Relaxed structures from a DFT study of atomic Cl adsorbed on Mo(110) precovered with 7.1 Cl per nm²

They can include metastable forms and reference structures, such as a clean host or a free molecule. Learned potentials proposed many of the starting structures, and made any amorphous part.

A slab (Cl9Mo64), relaxed in rev-vdW-DF2 with the first 32 atoms held:
73
Lattice="10.9074 0 0 -3.6358 10.2836 0 0 0 22.5" pbc="T T F"
Mo 0 0 6
Mo 2.727 0 6
Mo 5.454 0 6
Mo 8.181 0 6
Mo -0.909 2.571 6
Mo 1.818 2.571 6
Mo 4.545 2.571 6
Mo 7.272 2.571 6
Mo -1.818 5.142 6
Mo 0.909 5.142 6
Mo 3.636 5.142 6
Mo 6.363 5.142 6
Mo -2.727 7.713 6
Mo 0 7.713 6
Mo 2.727 7.713 6
Mo 5.454 7.713 6
Mo 0.909 1.285 8.226
Mo 3.636 1.285 8.226
Mo 6.363 1.285 8.226
Mo 9.089 1.285 8.226
Mo 0 3.856 8.226
Mo 2.727 3.856 8.226
Mo 5.454 3.856 8.226
Mo 8.181 3.856 8.226
Mo -0.909 6.427 8.226
Mo 1.818 6.427 8.226
Mo 4.545 6.427 8.226
Mo 7.272 6.427 8.226
Mo -1.818 8.998 8.226
Mo 0.909 8.998 8.226
Mo 3.636 8.998 8.226
Mo 6.363 8.998 8.226
Mo 0 0 10.446
Mo 4.531 2.578 10.444
Mo 0.92 5.131 10.443
Mo 6.352 5.152 10.444
Mo 2.741 7.706 10.443
Mo 5.454 0 10.461
Mo 8.183 0.005 10.457
Mo 1.832 2.59 10.459
Mo 7.296 2.554 10.481
Mo 9.995 2.568 10.457
Mo -1.818 5.142 10.462
Mo 3.636 5.142 10.546
Mo -2.723 7.716 10.457
Mo -0.024 7.73 10.48
Mo 5.441 7.694 10.458
Mo -0.911 10.279 10.457
Mo 0.884 1.249 12.528
Mo 6.331 1.323 12.539
Mo 8.135 3.874 12.538
Mo -0.862 6.41 12.538
Mo 0.941 8.96 12.538
Mo 6.388 9.034 12.528
Mo 3.603 1.263 12.666
Mo -0.009 3.818 12.666
Mo 2.69 3.806 12.656
Mo 5.517 3.811 12.684
Mo 1.755 6.472 12.685
Mo 4.581 6.478 12.656
Mo 7.282 6.465 12.666
Mo 3.669 9.02 12.666
Mo 9.147 1.245 12.921
Mo -1.874 9.039 12.925
Cl 7.365 0.465 14.605
Cl 4.019 2.886 14.587
Cl 9.288 3.185 14.606
Cl 1.38 4.753 14.587
Cl 5.891 5.532 14.587
Cl -2.014 7.096 14.606
Cl 3.252 7.398 14.588
Cl -0.09 9.817 14.606
Cl -3.631 10.279 14.606

A slab (Cl9Mo64), relaxed in rev-vdW-DF2 with the first 32 atoms held:
73
Lattice="10.9074 0 0 -3.6358 10.2836 0 0 0 22.5" pbc="T T F"
Mo 0 0 6
Mo 2.727 0 6
Mo 5.454 0 6
Mo 8.181 0 6
Mo -0.909 2.571 6
Mo 1.818 2.571 6
Mo 4.545 2.571 6
Mo 7.272 2.571 6
Mo -1.818 5.142 6
Mo 0.909 5.142 6
Mo 3.636 5.142 6
Mo 6.363 5.142 6
Mo -2.727 7.713 6
Mo 0 7.713 6
Mo 2.727 7.713 6
Mo 5.454 7.713 6
Mo 0.909 1.285 8.226
Mo 3.636 1.285 8.226
Mo 6.363 1.285 8.226
Mo 9.089 1.285 8.226
Mo 0 3.856 8.226
Mo 2.727 3.856 8.226
Mo 5.454 3.856 8.226
Mo 8.181 3.856 8.226
Mo -0.909 6.427 8.226
Mo 1.818 6.427 8.226
Mo 4.545 6.427 8.226
Mo 7.272 6.427 8.226
Mo -1.818 8.998 8.226
Mo 0.909 8.998 8.226
Mo 3.636 8.998 8.226
Mo 6.363 8.998 8.226
Mo 5.454 0 10.446
Mo 9.984 2.578 10.443
Mo 6.374 5.131 10.443
Mo 0.898 5.153 10.443
Mo -2.713 7.706 10.443
Mo 0 0 10.461
Mo 2.729 0.005 10.457
Mo 1.842 2.554 10.481
Mo 4.541 2.568 10.457
Mo 7.285 2.59 10.458
Mo -1.818 5.142 10.546
Mo 3.636 5.142 10.461
Mo -0.013 7.694 10.458
Mo 2.73 7.716 10.457
Mo 5.43 7.73 10.481
Mo 4.543 10.279 10.457
Mo 6.337 1.249 12.528
Mo 0.877 1.323 12.538
Mo 2.681 3.874 12.539
Mo 4.591 6.41 12.538
Mo 0.935 9.035 12.528
Mo 6.395 8.961 12.538
Mo 9.057 1.264 12.666
Mo 0.064 3.812 12.684
Mo 5.444 3.819 12.666
Mo 8.144 3.806 12.656
Mo -0.873 6.478 12.656
Mo 1.827 6.465 12.666
Mo 7.208 6.472 12.684
Mo -1.785 9.02 12.666
Mo 3.693 1.245 12.925
Mo 3.579 9.038 12.923
Cl 5.447 0.005 14.606
Cl 1.908 0.466 14.606
Cl 9.473 2.886 14.587
Cl 3.833 3.187 14.606
Cl 6.835 4.752 14.588
Cl 0.436 5.532 14.587
Cl 3.437 7.098 14.606
Cl -2.202 7.398 14.588
Cl 5.361 9.819 14.606

A slab (Cl9Mo64), relaxed in rev-vdW-DF2 with the first 32 atoms held:
73
Lattice="10.9074 0 0 -3.6358 10.2836 0 0 0 22.5" pbc="T T F"
Mo 0 0 6
Mo 2.727 0 6
Mo 5.454 0 6
Mo 8.181 0 6
Mo -0.909 2.571 6
Mo 1.818 2.571 6
Mo 4.545 2.571 6
Mo 7.272 2.571 6
Mo -1.818 5.142 6
Mo 0.909 5.142 6
Mo 3.636 5.142 6
Mo 6.363 5.142 6
Mo -2.727 7.713 6
Mo 0 7.713 6
Mo 2.727 7.713 6
Mo 5.454 7.713 6
Mo 0.909 1.285 8.226
Mo 3.636 1.285 8.226
Mo 6.363 1.285 8.226
Mo 9.089 1.285 8.226
Mo 0 3.856 8.226
Mo 2.727 3.856 8.226
Mo 5.454 3.856 8.226
Mo 8.181 3.856 8.226
Mo -0.909 6.427 8.226
Mo 1.818 6.427 8.226
Mo 4.545 6.427 8.226
Mo 7.272 6.427 8.226
Mo -1.818 8.998 8.226
Mo 0.909 8.998 8.226
Mo 3.636 8.998 8.226
Mo 6.363 8.998 8.226
Mo 1.809 2.575 10.45
Mo 7.246 2.581 10.418
Mo -1.812 5.141 10.45
Mo 3.649 5.139 10.449
Mo 5.465 7.707 10.432
Mo 8.164 7.705 10.43
Mo -0.909 10.28 10.445
Mo 5.443 0.002 10.469
Mo 10.906 0.001 10.455
Mo -0.891 2.568 10.512
Mo 4.554 2.588 10.461
Mo 0.898 5.14 10.499
Mo 6.352 5.13 10.505
Mo -0.006 7.723 10.471
Mo 2.704 7.732 10.484
Mo 4.543 10.282 10.464
Mo 3.589 1.243 12.524
Mo 9.013 1.303 12.544
Mo -0.021 3.868 12.646
Mo 1.874 6.428 12.556
Mo 7.328 6.466 12.557
Mo 3.695 8.948 12.554
Mo -1.779 9.016 12.555
Mo 6.354 1.274 12.679
Mo 2.709 3.839 12.651
Mo 5.435 3.821 12.653
Mo 8.154 3.822 12.674
Mo -0.971 6.51 12.672
Mo 4.491 6.503 12.691
Mo 6.377 9.01 12.681
Mo 0.902 1.252 12.765
Mo 0.887 9.057 12.923
Cl 10.102 0.448 14.585
Cl 6.715 2.939 14.617
Cl 1.303 3.007 14.602
Cl -1.405 4.781 14.572
Cl 4.111 4.803 14.566
Cl 0.76 7.147 14.618
Cl 6.25 7.283 14.605
Cl 2.683 9.841 14.602
Cl -0.73 10.142 14.607

A slab (Cl9Mo64), relaxed in rev-vdW-DF2 with the first 32 atoms held:
73
Lattice="10.9074 0 0 -3.6358 10.2836 0 0 0 22.5" pbc="T T F"
Mo 0 0 6
Mo 2.727 0 6
Mo 5.454 0 6
Mo 8.181 0 6
Mo -0.909 2.571 6
Mo 1.818 2.571 6
Mo 4.545 2.571 6
Mo 7.272 2.571 6
Mo -1.818 5.142 6
Mo 0.909 5.142 6
Mo 3.636 5.142 6
Mo 6.363 5.142 6
Mo -2.727 7.713 6
Mo 0 7.713 6
Mo 2.727 7.713 6
Mo 5.454 7.713 6
Mo 0.909 1.285 8.226
Mo 3.636 1.285 8.226
Mo 6.363 1.285 8.226
Mo 9.089 1.285 8.226
Mo 0 3.856 8.226
Mo 2.727 3.856 8.226
Mo 5.454 3.856 8.226
Mo 8.181 3.856 8.226
Mo -0.909 6.427 8.226
Mo 1.818 6.427 8.226
Mo 4.545 6.427 8.226
Mo 7.272 6.427 8.226
Mo -1.818 8.998 8.226
Mo 0.909 8.998 8.226
Mo 3.636 8.998 8.226
Mo 6.363 8.998 8.226
Mo 5.454 0 10.446
Mo 9.984 2.578 10.443
Mo 6.374 5.131 10.443
Mo 0.898 5.153 10.443
Mo -2.713 7.706 10.443
Mo 0 0 10.462
Mo 2.729 0.005 10.457
Mo 1.842 2.554 10.481
Mo 4.541 2.568 10.457
Mo 7.285 2.59 10.458
Mo -1.818 5.142 10.546
Mo 3.636 5.142 10.462
Mo -0.013 7.694 10.458
Mo 2.731 7.716 10.457
Mo 5.43 7.73 10.481
Mo 4.543 10.279 10.457
Mo 6.338 1.249 12.527
Mo 0.876 1.323 12.539
Mo 2.681 3.874 12.538
Mo 4.591 6.409 12.538
Mo 0.935 9.034 12.527
Mo 6.395 8.961 12.538
Mo 9.057 1.264 12.666
Mo 0.064 3.811 12.685
Mo 5.445 3.819 12.666
Mo 8.145 3.806 12.657
Mo -0.873 6.478 12.656
Mo 1.827 6.466 12.666
Mo 7.208 6.472 12.684
Mo -1.786 9.019 12.666
Mo 3.694 1.244 12.924
Mo 3.579 9.037 12.923
Cl 5.447 0.005 14.607
Cl 1.908 0.466 14.606
Cl 9.473 2.886 14.588
Cl 3.834 3.186 14.605
Cl 6.835 4.751 14.589
Cl 0.438 5.532 14.587
Cl 3.439 7.098 14.606
Cl -2.201 7.396 14.588
Cl 5.361 9.819 14.605

A slab (Cl8Mo64), relaxed in rev-vdW-DF2 with the first 32 atoms held:
72
Lattice="10.9074 0 0 -3.6358 10.2836 0 0 0 22.5" pbc="T T F"
Mo 0 0 6
Mo 2.727 0 6
Mo 5.454 0 6
Mo 8.181 0 6
Mo -0.909 2.571 6
Mo 1.818 2.571 6
Mo 4.545 2.571 6
Mo 7.272 2.571 6
Mo -1.818 5.142 6
Mo 0.909 5.142 6
Mo 3.636 5.142 6
Mo 6.363 5.142 6
Mo -2.727 7.713 6
Mo 0 7.713 6
Mo 2.727 7.713 6
Mo 5.454 7.713 6
Mo 0.909 1.285 8.226
Mo 3.636 1.285 8.226
Mo 6.363 1.285 8.226
Mo 9.089 1.285 8.226
Mo 0 3.856 8.226
Mo 2.727 3.856 8.226
Mo 5.454 3.856 8.226
Mo 8.181 3.856 8.226
Mo -0.909 6.427 8.226
Mo 1.818 6.427 8.226
Mo 4.545 6.427 8.226
Mo 7.272 6.427 8.226
Mo -1.818 8.998 8.226
Mo 0.909 8.998 8.226
Mo 3.636 8.998 8.226
Mo 6.363 8.998 8.226
Mo 0.905 5.155 10.434
Mo -2.711 7.706 10.441
Mo 2.726 7.715 10.41
Mo 4.541 10.275 10.444
Mo 2.729 0.004 10.47
Mo 5.435 0.007 10.458
Mo 10.902 0.002 10.465
Mo 1.839 2.557 10.479
Mo 4.54 2.564 10.461
Mo 7.287 2.584 10.465
Mo 9.98 2.579 10.453
Mo -1.818 5.143 10.545
Mo 3.65 5.141 10.459
Mo 6.379 5.129 10.463
Mo -0.017 7.702 10.472
Mo 5.454 7.706 10.469
Mo 0.87 1.326 12.533
Mo 6.335 1.248 12.569
Mo 2.681 3.889 12.555
Mo 1.86 6.416 12.615
Mo 4.482 6.463 12.556
Mo 6.401 8.945 12.575
Mo 1.012 9.005 12.56
Mo 3.667 9.002 12.638
Mo 9.018 1.259 12.688
Mo 0.069 3.844 12.685
Mo 5.452 3.787 12.659
Mo 8.15 3.814 12.672
Mo -0.872 6.474 12.667
Mo 7.232 6.5 12.683
Mo -1.809 9.019 12.665
Mo 3.67 1.252 12.923
Cl 5.221 0.153 14.62
Cl 1.88 0.468 14.599
Cl 9.502 2.879 14.58
Cl 3.819 3.199 14.608
Cl 6.795 4.809 14.564
Cl 0.564 5.596 14.589
Cl -2.164 7.391 14.607
Cl 5.202 9.724 14.591
